Relaxed structures from a DFT study of randomly placed Al atoms on Ru sites in Ru (P63/mmc); 12.0 per 100 lattice sites

They can include metastable forms, forms that only their symmetry keeps from distorting, and reference structures, such as a clean host or a free molecule. Many lattices were held, and may come from another functional. Learned potentials proposed many of the starting structures, and made any amorphous part.

A periodic cell (23 Al and 169 Ru atoms), relaxed in PBEsol with the lattice free:
192
Lattice="5.3564 -9.3029 -8.5534 10.7186 0.0139 8.5419 -5.3811 -9.3179 8.5542" pbc="T T T"
Al 6.684 -8.549 -5.42
Ru 5.316 -10.875 -5.345
Ru 3.994 -8.545 -5.347
Ru 2.669 -12.4 -3.206
Ru 5.357 -12.405 -3.231
Ru 4.018 -10.08 -3.205
Ru 6.715 -10.063 -3.248
Ru 9.373 -10.093 -3.225
Ru 5.381 -7.764 -3.226
Al 8.052 -7.758 -3.243
Ru 2.686 -7.734 -3.21
Ru 4.028 -5.432 -3.175
Ru 2.654 -15.495 -1.072
Ru 1.323 -13.197 -1.077
Ru 4 -13.171 -1.076
Ru 6.669 -13.193 -1.12
Ru 2.675 -10.872 -1.101
Ru 5.321 -10.89 -1.116
Ru 7.998 -10.885 -1.107
Al 10.672 -10.903 -1.071
Ru 1.344 -8.489 -1.073
Ru 3.948 -8.534 -1.121
Ru 9.335 -8.525 -1.078
Ru 2.684 -6.216 -1.075
Ru 5.354 -6.201 -1.08
Al 1.331 -3.877 -1.073
Ru 4.038 -3.888 -1.087
Al 6.648 -8.555 -1.03
Al 12.057 -8.495 -0.977
Ru 8.052 -6.237 -1.024
Ru -0.025 -17.074 1.04
Ru 2.668 -17.057 1.015
Ru 2.681 -12.42 1.044
Al 4.013 -10.093 1.025
Ru 4.008 -5.429 1.02
Ru 6.697 -5.432 1.012
Ru 5.366 -3.098 1.017
Ru 1.339 -0.801 1.005
Ru 1.327 -14.761 1.067
Ru 4.006 -14.743 1.081
Ru 6.665 -14.735 1.059
Al -0.021 -12.455 1.108
Al 10.749 -12.508 1.077
Ru 5.322 -12.428 1.052
Al 7.992 -12.402 1.085
Ru 1.328 -10.09 1.102
Ru 6.682 -10.084 1.103
Ru 9.379 -10.056 1.058
Ru 12.028 -10.099 1.098
Ru 14.726 -10.056 1.057
Ru -0.007 -7.768 1.056
Ru 2.659 -7.76 1.053
Ru 5.343 -7.758 1.057
Ru 8.035 -7.772 1.126
Ru 10.683 -7.763 1.117
Ru 13.397 -7.738 1.111
Ru 1.342 -5.44 1.093
Ru 9.381 -5.42 1.068
Ru -0.02 -3.105 1.097
Ru 2.681 -3.096 1.1
Ru 3.984 -13.173 3.142
Ru 5.339 -1.519 3.147
Ru 4.03 -17.861 3.179
Ru -0.016 -15.491 3.206
Ru 2.662 -15.52 3.16
Ru 5.353 -15.534 3.198
Ru 8.023 -15.483 3.161
Ru -1.347 -13.218 3.245
Ru 6.679 -13.178 3.205
Ru 9.365 -13.15 3.215
Ru 12.071 -13.193 3.235
Ru -0.024 -10.866 3.243
Ru 2.68 -10.872 3.214
Ru 13.415 -10.856 3.187
Ru 5.333 -10.842 3.186
Al 10.682 -10.819 3.206
Ru -1.351 -8.526 3.211
Ru 1.296 -8.546 3.206
Al 3.979 -8.518 3.21
Ru 6.682 -8.538 3.206
Ru 9.345 -8.482 3.222
Ru 12.065 -8.489 3.217
Ru 0.001 -6.217 3.209
Ru 2.644 -6.187 3.218
Al 5.373 -6.212 3.153
Ru 8.049 -6.196 3.214
Ru 10.692 -6.187 3.185
Ru 13.411 -6.193 3.2
Ru -1.346 -3.864 3.221
Ru 1.35 -3.885 3.177
Ru 3.993 -3.859 3.207
Ru 9.398 -3.866 3.185
Al 6.732 -3.828 3.202
Ru 2.697 -1.582 3.204
Ru 1.348 -13.19 3.259
Ru 7.971 -10.837 3.254
Al 8.014 -17.006 5.324
Al 4.011 -14.734 5.327
Al 9.375 -14.661 5.324
Ru 12.062 -14.721 5.343
Ru -2.698 -12.422 5.32
Ru 0.007 -12.425 5.336
Al 5.392 -12.397 5.342
Ru 8.039 -12.358 5.328
Ru 10.731 -12.369 5.345
Ru 12.035 -10.071 5.324
Ru 9.36 -10.049 5.337
Ru -2.713 -7.759 5.335
Ru -0.026 -7.766 5.324
Ru 8.017 -7.749 5.341
Ru 10.714 -7.741 5.343
Ru -1.36 -5.433 5.346
Ru 1.307 -5.443 5.326
Ru 4.051 -5.418 5.309
Ru 9.383 -5.381 5.331
Ru 12.054 -5.413 5.288
Ru 5.339 -3.107 5.32
Ru 10.709 -3.059 5.286
Al 6.699 -0.812 5.256
Ru 5.417 -17.134 5.396
Ru 1.32 -14.735 5.36
Ru 6.729 -14.72 5.35
Ru 2.67 -12.436 5.376
Ru -1.349 -10.085 5.35
Ru 1.312 -10.086 5.358
Al 4.002 -10.06 5.389
Ru 6.688 -10.072 5.354
Ru 2.652 -7.752 5.38
Ru 5.361 -7.728 5.378
Ru 6.681 -5.459 5.364
Ru 2.668 -3.106 5.355
Ru 8.057 -3.123 5.373
Ru -2.701 -10.852 7.444
Ru 1.327 -8.539 7.448
Ru 2.638 -6.184 7.428
Ru 6.708 -3.868 7.433
Ru 9.352 -17.83 7.477
Ru 5.343 -15.472 7.477
Ru 8.025 -15.478 7.547
Ru 10.687 -15.494 7.489
Ru 1.314 -13.187 7.495
Ru 4.017 -13.206 7.529
Ru 6.695 -13.186 7.525
Ru 9.35 -13.175 7.483
Ru -0.031 -10.864 7.479
Ru 2.679 -10.856 7.498
Ru 7.995 -10.843 7.497
Al 10.701 -10.801 7.475
Ru -4.055 -8.539 7.503
Ru -1.365 -8.55 7.484
Ru 3.995 -8.52 7.484
Ru 6.704 -8.537 7.477
Ru 9.367 -8.48 7.487
Ru -0.007 -6.221 7.498
Al 5.339 -6.195 7.516
Ru 8.047 -6.21 7.48
Ru 10.68 -6.199 7.47
Ru 3.977 -3.854 7.456
Ru 9.349 -3.861 7.488
Ru 8.002 -1.525 7.473
Ru 10.693 -1.517 7.47
Ru 5.374 -10.852 7.555
Ru 9.362 -14.753 9.625
Ru 6.68 -14.742 9.635
Ru 2.658 -12.413 9.59
Ru 5.352 -12.405 9.621
Ru 8.015 -12.393 9.633
Ru -1.385 -10.091 9.612
Ru 1.318 -10.105 9.611
Ru 4.001 -10.087 9.597
Ru 6.698 -10.068 9.646
Ru 9.371 -10.077 9.648
Ru -0.015 -7.745 9.59
Al 2.669 -7.741 9.581
Ru 8.016 -7.749 9.615
Ru 6.723 -5.467 9.644
Ru 4.001 -5.421 9.645
Ru 9.376 -5.41 9.614
Ru 8.057 -3.086 9.607
Ru 5.372 -7.743 9.663
Ru 2.685 -10.825 11.695
Ru 5.337 -10.838 11.737
Ru 8.029 -10.846 11.741
Ru 1.32 -8.518 11.701
Ru 3.962 -8.537 11.736
Ru 5.351 -6.182 11.713
Ru 6.67 -13.17 11.758
Ru 6.692 -8.53 11.764
Ru 8.025 -6.189 11.756
Ru 4.008 -10.089 13.886
Ru 6.653 -10.066 13.892
Ru 5.356 -7.748 13.884

A periodic cell (23 Al and 169 Ru atoms), relaxed in PBEsol with the lattice free:
192
Lattice="-8.0516 9.2942 -4.2594 -2.6921 4.6579 12.8178 10.7477 9.3047 -0.0001" pbc="T T T"
Ru -6.72 8.518 -3.167
Al -2.67 10.844 -3.225
Ru -5.377 10.86 -3.182
Ru -4.019 13.185 -3.215
Ru -1.308 13.178 -3.22
Ru -0.01 15.521 -3.22
Ru 2.693 15.489 -3.217
Ru 1.364 17.801 -3.212
Ru -4.012 5.414 -1.128
Ru 1.344 5.427 -1.103
Ru -5.35 7.734 -1.137
Ru -2.697 7.739 -1.113
Ru 0.012 7.739 -1.089
Ru -6.723 10.079 -1.145
Ru -3.991 10.06 -1.097
Ru -1.332 10.105 -1.08
Ru 4.015 10.091 -1.059
Ru 6.712 10.092 -1.087
Ru -5.337 12.411 -1.094
Ru -2.696 12.387 -1.098
Ru 0.013 12.396 -1.084
Ru 2.692 12.402 -1.051
Ru 8.043 12.398 -1.05
Ru 1.368 14.718 -1.071
Ru 4.019 14.734 -1.098
Al -1.34 14.77 -1.082
Ru 2.687 17.022 -1.097
Ru 0.019 17.086 -1.065
Ru -1.333 5.423 -1.017
Ru 2.68 7.75 -1.046
Ru 1.323 10.083 -1.046
Ru 5.404 12.372 -1.045
Ru -1.318 3.876 1.022
Ru 0.004 6.154 1.034
Ru 5.383 6.238 1.023
Al -6.736 8.512 0.989
Al -5.4 10.887 0.997
Al 5.39 15.452 1.046
Ru 0.029 1.563 1.075
Ru 1.334 3.879 1.058
Ru -2.705 6.2 1.053
Ru 2.688 6.208 1.07
Ru -4.073 8.517 1.056
Al -1.302 8.48 1.051
Ru 1.364 8.53 1.065
Ru 4 8.499 1.078
Ru 6.719 8.519 1.062
Ru -8.014 10.812 1.124
Al -2.694 10.838 1.09
Ru 0.01 10.826 1.09
Al 5.32 10.818 1.111
Al 8.106 10.839 1.054
Ru 2.633 10.864 1.095
Ru -6.689 13.152 1.078
Ru -3.993 13.193 1.074
Al -1.308 13.204 1.092
Ru 1.374 13.186 1.073
Ru 4.007 13.152 1.068
Ru 6.711 13.18 1.081
Ru -2.684 15.526 1.098
Ru 0.026 15.503 1.107
Ru 2.667 15.48 1.068
Ru -1.325 17.789 1.089
Ru 1.339 17.792 1.094
Ru 0.036 3.076 3.243
Ru -4.058 5.433 3.224
Al -1.374 5.418 3.175
Ru 1.381 5.405 3.156
Ru 4.002 5.425 3.201
Ru -0.016 7.729 3.228
Ru 2.682 7.737 3.226
Ru -5.464 7.761 3.175
Ru -2.742 7.837 3.169
Ru 5.373 7.804 3.188
Ru 1.312 10.043 3.222
Ru -4.065 10.119 3.182
Ru 6.745 10.088 3.236
Ru 9.419 10.066 3.223
Ru -8.073 12.429 3.204
Ru -0.007 12.402 3.241
Ru 2.688 12.393 3.238
Ru 5.386 12.416 3.234
Ru 8.045 12.388 3.189
Ru 1.32 14.697 3.221
Ru 4.046 14.678 3.238
Ru -4.001 14.766 3.231
Ru -2.678 17.071 3.232
Ru 1.331 19.362 3.234
Al -6.716 10.086 3.282
Ru -1.356 10.059 3.252
Ru 4.027 10.054 3.257
Ru -2.654 12.422 3.258
Al -5.343 12.498 3.256
Ru -1.332 14.737 3.264
Ru -0.024 17.036 3.253
Al 2.636 16.963 3.258
Ru -1.314 3.887 5.349
Ru -2.677 6.233 5.343
Al -4.128 8.534 5.289
Ru 2.686 10.843 5.316
Ru -2.703 10.887 5.333
Ru 5.372 10.864 5.333
Ru 1.342 13.15 5.33
Ru -9.398 13.209 5.326
Ru -1.343 13.174 5.343
Ru 4.031 13.178 5.318
Ru 5.364 15.483 5.314
Ru 0.005 20.156 5.326
Al 0.084 6.167 5.375
Ru 2.741 6.194 5.358
Al -1.304 8.538 5.38
Ru 1.373 8.534 5.362
Ru 4.045 8.524 5.352
Ru -8.065 10.856 5.402
Ru -5.401 10.901 5.395
Ru 0.019 10.862 5.369
Al 8.078 10.88 5.356
Ru -6.724 13.167 5.404
Ru -4.006 13.187 5.405
Ru 6.722 13.219 5.355
Ru -5.36 15.494 5.381
Ru -2.682 15.522 5.365
Ru 0.001 15.51 5.36
Ru 2.689 15.482 5.418
Ru -3.997 17.842 5.366
Ru -1.355 17.818 5.379
Ru 1.346 17.835 5.391
Ru 3.961 17.841 5.392
Ru -1.325 5.428 7.51
Ru 1.368 5.467 7.52
Ru -5.371 7.742 7.493
Ru -2.726 7.77 7.496
Ru 0.033 7.773 7.518
Ru 2.697 7.76 7.456
Ru -6.724 10.092 7.481
Ru -4.022 10.061 7.476
Ru -1.354 10.078 7.488
Ru 1.332 10.087 7.461
Ru 4.054 10.079 7.495
Ru 6.726 10.086 7.511
Ru -8.059 12.394 7.496
Ru -5.363 12.418 7.485
Ru -2.663 12.412 7.491
Ru -0.012 12.402 7.478
Al 2.699 12.419 7.485
Ru 5.405 12.4 7.463
Ru 8.067 12.408 7.511
Ru -6.71 14.726 7.48
Ru -4.024 14.745 7.468
Ru -1.343 14.724 7.489
Ru 1.32 14.74 7.463
Ru 4.045 14.736 7.459
Ru 6.716 14.744 7.464
Ru 0.002 17.044 7.505
Ru 2.685 17.039 7.468
Ru -5.366 17.063 7.48
Ru -2.676 17.054 7.502
Ru -1.332 19.391 7.474
Ru 1.334 19.388 7.5
Ru -0.003 21.682 7.49
Ru -2.705 6.187 9.578
Ru -0.003 6.195 9.584
Al -4.025 8.541 9.649
Al 1.34 8.544 9.614
Ru -1.343 8.556 9.595
Ru -8.058 10.839 9.609
Ru -5.38 10.852 9.598
Ru -2.679 10.88 9.606
Ru -0.015 10.887 9.611
Ru 2.701 10.872 9.644
Ru 5.359 10.877 9.608
Ru -6.702 13.157 9.582
Ru -4.024 13.157 9.648
Ru -1.335 13.167 9.613
Ru 6.718 13.192 9.603
Ru -2.655 15.507 9.626
Ru -0.042 15.517 9.633
Al 2.67 15.486 9.603
Ru 5.383 15.497 9.624
Ru -1.34 17.827 9.63
Ru 1.342 17.833 9.609
Ru 4.034 17.832 9.606
Ru 4.043 13.149 9.664
Ru 1.323 13.152 9.665
Al -1.35 5.433 11.742
Ru 2.679 12.424 11.737
Ru 5.383 12.412 11.746
Ru 6.722 14.729 11.724
Ru -2.68 7.778 11.751
Ru 0.002 7.791 11.763
Ru 1.315 10.081 11.783
Ru 4.032 10.088 11.769

A periodic cell (23 Al and 169 Ru atoms), relaxed in PBEsol with the lattice free:
192
Lattice="1.3377 -2.3361 12.8274 -12.0656 -6.9756 0.009 6.7088 -11.6302 -4.2686" pbc="T T T"
Ru -5.346 -17.035 -3.252
Ru -4.005 -14.701 -3.252
Ru 3.994 -10.047 -3.276
Ru -2.678 -17.054 -3.18
Ru -1.331 -14.757 -3.193
Ru 1.35 -14.764 -3.188
Ru 2.706 -12.384 -3.198
Ru 5.362 -12.406 -3.203
Al 0.044 -12.442 -3.148
Ru -4 -17.838 -1.064
Al -5.31 -15.461 -1.064
Ru -2.648 -15.512 -1.058
Ru -0.002 -15.497 -1.068
Ru -6.71 -13.183 -1.079
Ru 4.048 -13.19 -1.085
Ru -4.001 -13.14 -1.094
Ru -5.371 -10.848 -1.106
Al 2.626 -10.844 -1.062
Al 5.397 -10.839 -1.113
Ru -4.022 -8.503 -1.106
Ru 3.99 -8.531 -1.084
Ru 1.348 -3.888 -1.071
Ru -1.348 -13.176 -1.044
Ru 1.337 -13.226 -1.002
Ru -8.023 -10.858 -1.019
Ru -2.676 -10.881 -1.035
Ru -0.022 -10.846 -1.016
Ru -6.699 -8.529 -1.034
Ru -1.361 -8.511 -0.99
Ru 1.32 -8.492 -1.029
Ru -2.68 -6.199 -1.038
Ru 0.007 -6.162 -1.014
Ru 2.678 -6.224 -1.035
Ru -0.006 -12.399 1.031
Ru 0 -7.724 1.044
Ru -4.039 -5.419 1.032
Ru -5.354 -17.061 1.108
Ru -2.697 -17.058 1.093
Ru -6.705 -14.782 1.103
Ru -4.008 -14.764 1.128
Ru 1.38 -14.754 1.059
Ru -1.337 -14.713 1.083
Ru -8.066 -12.402 1.064
Al -5.395 -12.446 1.071
Ru -2.661 -12.431 1.105
Ru 2.673 -12.404 1.096
Al 5.358 -12.404 1.1
Ru -9.367 -10.07 1.072
Ru -6.696 -10.075 1.09
Ru -1.324 -10.064 1.097
Ru 1.318 -10.087 1.084
Ru 4.022 -10.057 1.105
Al -4.012 -10.024 1.07
Ru -8.03 -7.766 1.066
Ru 2.691 -7.784 1.064
Ru -10.729 -7.731 1.074
Ru -5.383 -7.719 1.093
Ru -2.657 -7.726 1.084
Ru -6.694 -5.437 1.071
Ru -1.343 -5.429 1.053
Ru 1.357 -5.424 1.082
Ru -2.703 -3.079 1.119
Ru 0.014 -3.094 1.069
Ru 0.028 -1.555 3.142
Ru -4.027 -17.88 3.169
Ru -1.338 -17.823 3.186
Ru -5.366 -15.505 3.206
Ru -2.668 -15.523 3.191
Ru -0.001 -15.516 3.172
Ru 2.671 -15.515 3.23
Ru -6.707 -13.197 3.249
Ru -4.014 -13.178 3.227
Ru -1.354 -13.198 3.233
Al 1.313 -13.15 3.183
Ru 6.694 -13.189 3.243
Ru -8.034 -10.862 3.197
Ru 2.693 -10.856 3.213
Ru -2.683 -10.847 3.215
Ru -0.014 -10.825 3.212
Ru -9.393 -8.516 3.23
Ru -6.686 -8.536 3.216
Ru -4.018 -8.501 3.224
Ru -1.331 -8.536 3.24
Al 1.36 -8.53 3.21
Ru 4.034 -8.544 3.199
Ru -8.046 -6.207 3.213
Ru -5.386 -6.202 3.242
Al -2.693 -6.151 3.197
Ru 0.022 -6.187 3.215
Ru 2.673 -6.186 3.193
Ru -4.014 -3.864 3.205
Ru 1.356 -3.873 3.157
Ru -1.329 -3.845 3.195
Ru 3.998 -13.168 3.254
Ru 5.371 -10.873 3.253
Ru -5.348 -10.836 3.266
Ru -5.373 -17.058 5.345
Al -2.699 -17.095 5.337
Ru 0.025 -17.082 5.348
Ru -1.349 -14.754 5.332
Ru -6.704 -14.745 5.317
Ru -8.057 -12.407 5.304
Ru -5.348 -12.413 5.297
Ru -2.684 -12.422 5.339
Ru -0.019 -12.383 5.331
Ru -4.009 -10.1 5.347
Ru 4.036 -10.096 5.299
Ru -10.709 -7.757 5.325
Ru -8.039 -7.768 5.34
Ru 0.028 -7.761 5.349
Ru -1.331 -5.456 5.336
Ru 1.36 -5.46 5.346
Ru -6.703 -5.426 5.339
Ru -2.702 -3.127 5.331
Al 0.066 -3.133 5.311
Ru -4.034 -19.437 5.362
Al 1.325 -14.758 5.358
Ru 4.035 -14.789 5.355
Ru -4.032 -14.724 5.368
Ru 2.67 -12.451 5.361
Ru 5.359 -12.427 5.35
Ru -9.342 -10.079 5.352
Ru -6.711 -10.089 5.372
Ru -1.327 -10.125 5.364
Ru 1.339 -10.107 5.363
Al -2.679 -7.769 5.401
Ru 2.68 -7.75 5.391
Ru -5.375 -7.748 5.362
Ru -4.034 -5.402 5.383
Ru -5.35 -15.526 7.45
Ru 1.327 -8.525 7.447
Ru 0.03 -6.233 7.448
Ru -4.034 -17.815 7.516
Ru -1.321 -17.842 7.512
Ru -2.693 -15.526 7.493
Ru 0.07 -15.548 7.497
Ru 2.659 -15.541 7.506
Al -6.693 -13.153 7.458
Ru -4.034 -13.198 7.5
Al -1.383 -13.216 7.465
Ru 1.332 -13.203 7.511
Ru 4.022 -13.182 7.49
Ru 6.7 -13.177 7.501
Ru 0.01 -10.882 7.488
Al 2.731 -10.854 7.451
Ru 5.383 -10.864 7.464
Ru -8.056 -10.833 7.49
Ru -5.351 -10.826 7.498
Ru -2.678 -10.832 7.477
Ru -4.022 -8.559 7.527
Ru -9.398 -8.55 7.477
Ru -6.704 -8.54 7.484
Ru -1.326 -8.537 7.548
Ru 4.037 -8.501 7.483
Ru -5.365 -6.206 7.493
Ru -2.703 -6.201 7.499
Ru 2.667 -6.215 7.498
Al -1.354 -3.897 7.462
Ru 1.358 -3.899 7.505
Ru -5.369 -17.106 9.619
Ru -3.982 -14.732 9.628
Ru -1.335 -14.737 9.63
Ru 2.641 -12.373 9.608
Ru -9.378 -10.09 9.645
Ru -6.711 -10.093 9.634
Ru -4.028 -10.096 9.64
Ru -1.366 -10.068 9.639
Ru 4.009 -10.091 9.632
Ru -8.047 -7.777 9.626
Ru -5.375 -7.763 9.643
Ru -2.684 -7.794 9.618
Ru 0 -7.761 9.642
Ru 2.694 -7.737 9.617
Ru -4.062 -5.46 9.629
Al -1.325 -5.53 9.629
Ru 1.36 -5.437 9.63
Ru -0.03 -3.122 9.624
Al -6.684 -14.755 9.655
Ru -8.057 -12.412 9.657
Ru -5.354 -12.41 9.653
Ru -2.689 -12.405 9.653
Al -0.053 -12.379 9.684
Al 1.302 -10.003 9.667
Ru -9.383 -8.538 11.74
Ru 1.367 -3.894 11.75
Ru -8.055 -10.852 11.789
Ru -6.713 -8.549 11.762
Ru -4.021 -8.537 11.767
Ru -5.375 -6.206 11.752
Ru -2.687 -6.209 11.779
Ru 0.012 -6.195 11.822
Al -1.346 -3.863 11.793

A periodic cell (192 Ru atoms), relaxed in PBEsol with the lattice free:
192
Lattice="5.3721 -9.3048 -8.4728 10.7461 -0.0013 8.4754 -5.3707 -9.3049 8.4739" pbc="T T T"
Ru 5.372 -10.855 -5.295
Ru 4.029 -8.529 -5.295
Ru 6.715 -8.529 -5.295
Ru 2.687 -12.407 -3.177
Ru 5.373 -12.407 -3.176
Ru 4.03 -10.081 -3.176
Ru 6.716 -10.081 -3.176
Ru 9.403 -10.081 -3.176
Ru 2.687 -7.754 -3.177
Ru 5.373 -7.755 -3.176
Ru 8.059 -7.755 -3.176
Ru 4.03 -5.428 -3.177
Ru 2.687 -15.508 -1.058
Ru 1.344 -13.181 -1.059
Ru 4.03 -13.182 -1.058
Ru 6.716 -13.182 -1.058
Ru 2.687 -10.855 -1.058
Ru 5.373 -10.856 -1.058
Ru 8.059 -10.856 -1.058
Ru 10.745 -10.856 -1.057
Ru 1.343 -8.529 -1.059
Ru 4.029 -8.529 -1.059
Ru 6.716 -8.529 -1.058
Ru 9.402 -8.53 -1.058
Ru 12.088 -8.53 -1.057
Ru 2.686 -6.203 -1.059
Ru 5.372 -6.203 -1.058
Ru 8.059 -6.203 -1.058
Ru 1.343 -3.876 -1.059
Ru 4.029 -3.877 -1.059
Ru 0.002 -17.06 1.06
Ru 2.688 -17.06 1.061
Ru 1.345 -14.734 1.061
Ru 4.031 -14.734 1.061
Ru 6.717 -14.734 1.061
Ru 0.001 -12.407 1.06
Ru 2.688 -12.407 1.061
Ru 5.374 -12.407 1.061
Ru 8.06 -12.408 1.061
Ru 10.746 -12.408 1.061
Ru 1.344 -10.081 1.06
Ru 4.03 -10.081 1.061
Ru 6.717 -10.082 1.061
Ru 9.403 -10.082 1.061
Ru 12.089 -10.082 1.062
Ru 14.776 -10.082 1.062
Ru 0.001 -7.755 1.06
Ru 2.687 -7.755 1.06
Ru 5.373 -7.755 1.061
Ru 8.06 -7.755 1.061
Ru 10.746 -7.755 1.061
Ru 13.432 -7.756 1.061
Ru 1.344 -5.428 1.06
Ru 4.03 -5.429 1.06
Ru 6.716 -5.429 1.06
Ru 9.403 -5.429 1.061
Ru 0.001 -3.102 1.06
Ru 2.687 -3.102 1.06
Ru 5.373 -3.103 1.06
Ru 1.343 -0.776 1.06
Ru 4.031 -17.835 3.179
Ru 0.001 -15.508 3.179
Ru 2.688 -15.508 3.179
Ru 5.374 -15.508 3.179
Ru 8.06 -15.508 3.18
Ru -1.342 -13.181 3.178
Ru 1.344 -13.182 3.178
Ru 4.031 -13.182 3.179
Ru 6.717 -13.182 3.179
Ru 9.403 -13.182 3.18
Ru 12.089 -13.183 3.18
Ru 0.001 -10.855 3.178
Ru 2.687 -10.856 3.178
Ru 5.373 -10.856 3.179
Ru 8.06 -10.856 3.179
Ru 10.746 -10.856 3.179
Ru 13.432 -10.856 3.18
Ru -1.342 -8.529 3.178
Ru 1.344 -8.529 3.178
Ru 4.03 -8.53 3.179
Ru 6.716 -8.53 3.179
Ru 9.402 -8.53 3.179
Ru 12.089 -8.53 3.179
Ru 0.001 -6.203 3.178
Ru 2.687 -6.203 3.178
Ru 5.373 -6.203 3.179
Ru 8.059 -6.204 3.179
Ru 10.746 -6.204 3.179
Ru 13.432 -6.204 3.18
Ru -1.343 -3.877 3.178
Ru 1.344 -3.877 3.178
Ru 4.03 -3.877 3.178
Ru 6.716 -3.877 3.179
Ru 9.402 -3.877 3.179
Ru 2.687 -1.551 3.178
Ru 5.373 -1.551 3.178
Ru 5.375 -17.06 5.298
Ru 8.061 -17.06 5.298
Ru 1.345 -14.734 5.297
Ru 4.031 -14.734 5.298
Ru 6.718 -14.734 5.298
Ru 9.404 -14.734 5.299
Ru 12.09 -14.734 5.299
Ru -2.684 -12.407 5.296
Ru 0.002 -12.407 5.297
Ru 2.688 -12.407 5.297
Ru 5.374 -12.408 5.298
Ru 8.061 -12.408 5.298
Ru 10.747 -12.408 5.298
Ru -1.342 -10.081 5.297
Ru 1.345 -10.081 5.297
Ru 4.031 -10.081 5.297
Ru 6.717 -10.081 5.298
Ru 9.403 -10.082 5.298
Ru 12.09 -10.082 5.298
Ru -2.685 -7.755 5.296
Ru 0.002 -7.755 5.297
Ru 2.688 -7.755 5.297
Ru 5.374 -7.755 5.297
Ru 8.06 -7.755 5.298
Ru 10.746 -7.755 5.298
Ru -1.342 -5.428 5.296
Ru 1.344 -5.429 5.297
Ru 4.031 -5.429 5.297
Ru 6.717 -5.429 5.298
Ru 9.403 -5.429 5.298
Ru 12.09 -5.429 5.298
Ru 2.688 -3.102 5.297
Ru 5.374 -3.103 5.297
Ru 8.06 -3.103 5.298
Ru 10.746 -3.103 5.298
Ru 6.717 -0.777 5.297
Ru 9.404 -17.835 7.417
Ru 5.374 -15.508 7.416
Ru 8.061 -15.509 7.416
Ru 10.747 -15.509 7.417
Ru 1.345 -13.182 7.416
Ru 4.031 -13.182 7.416
Ru 6.717 -13.182 7.416
Ru 9.404 -13.182 7.416
Ru -2.685 -10.855 7.415
Ru 0.002 -10.856 7.415
Ru 2.688 -10.856 7.416
Ru 5.374 -10.856 7.416
Ru 8.06 -10.856 7.416
Ru 10.747 -10.856 7.417
Ru -4.028 -8.529 7.415
Ru -1.342 -8.529 7.415
Ru 1.345 -8.529 7.415
Ru 4.031 -8.53 7.416
Ru 6.717 -8.53 7.416
Ru 9.403 -8.53 7.416
Ru 0.001 -6.203 7.415
Ru 2.688 -6.203 7.415
Ru 5.374 -6.204 7.416
Ru 8.06 -6.204 7.416
Ru 10.746 -6.204 7.416
Ru 4.03 -3.877 7.415
Ru 6.716 -3.877 7.416
Ru 9.403 -3.877 7.416
Ru 8.06 -1.551 7.416
Ru 10.746 -1.551 7.416
Ru 6.718 -14.734 9.535
Ru 9.405 -14.734 9.535
Ru 2.689 -12.408 9.534
Ru 5.375 -12.408 9.535
Ru 8.061 -12.408 9.535
Ru -1.341 -10.081 9.534
Ru 1.345 -10.081 9.534
Ru 4.031 -10.082 9.534
Ru 6.718 -10.082 9.535
Ru 9.404 -10.082 9.535
Ru 0.002 -7.755 9.534
Ru 2.688 -7.755 9.534
Ru 5.374 -7.755 9.535
Ru 8.061 -7.756 9.535
Ru 4.031 -5.429 9.534
Ru 6.717 -5.429 9.535
Ru 9.404 -5.43 9.535
Ru 8.061 -3.103 9.535
Ru 6.718 -13.183 11.653
Ru 2.688 -10.856 11.652
Ru 5.375 -10.856 11.653
Ru 8.061 -10.856 11.653
Ru 1.345 -8.53 11.652
Ru 4.031 -8.53 11.653
Ru 6.718 -8.53 11.653
Ru 5.374 -6.204 11.653
Ru 8.061 -6.204 11.653
Ru 4.032 -10.082 13.771
Ru 6.718 -10.082 13.772
Ru 5.375 -7.756 13.772
